Relaxed structures from a DFT study of a free-standing 0.8 nm diameter [2-1-10] nanowire of Ru (P63/mmc); 10 atoms per repeat

They can include metastable forms, forms that only their symmetry keeps from distorting, and reference structures, such as a clean host or a free molecule. Many lattices were held, and may come from another functional.

A wire (10 Ru atoms), relaxed in PBEsol:
10
Lattice="2.7087 0 0 0 18.5 0 0 -9.25 16.0215" pbc="T F F"
Ru 1.354 2.796 4.951
Ru 0 4.954 4.952
Ru 0 1.997 6.979
Ru 1.354 4.228 6.951
Ru 0 6.489 6.994
Ru 1.354 2.761 9.027
Ru 1.354 7.253 9.042
Ru 0 5.022 9.071
Ru 1.354 4.296 11.07
Ru 0 6.454 11.071

A wire (10 Ru atoms), relaxed in r2SCAN:
10
Lattice="2.7087 0 0 0 18.5 0 0 -9.25 16.0215" pbc="T F F"
Ru 1.354 2.784 4.932
Ru 0 4.963 4.938
Ru 1.354 4.215 6.947
Ru 0 1.972 6.972
Ru 0 6.502 6.984
Ru 1.354 2.748 9.037
Ru 1.354 7.278 9.05
Ru 0 5.035 9.075
Ru 1.354 4.287 11.083
Ru 0 6.466 11.09

A wire (10 Ru atoms, net moment 1.6 μB), relaxed in r2SCAN:
10
Lattice="2.7087 0 0 0 18.5 0 0 -9.25 16.0215" pbc="T F F"
Ru 1.354 2.784 4.929
Ru 0 4.964 4.929
Ru 1.354 4.211 6.949
Ru 0 1.976 6.97
Ru 0 6.504 6.979
Ru 1.354 2.746 9.042
Ru 0 5.039 9.072
Ru 1.354 7.274 9.051
Ru 1.354 4.286 11.092
Ru 0 6.466 11.093
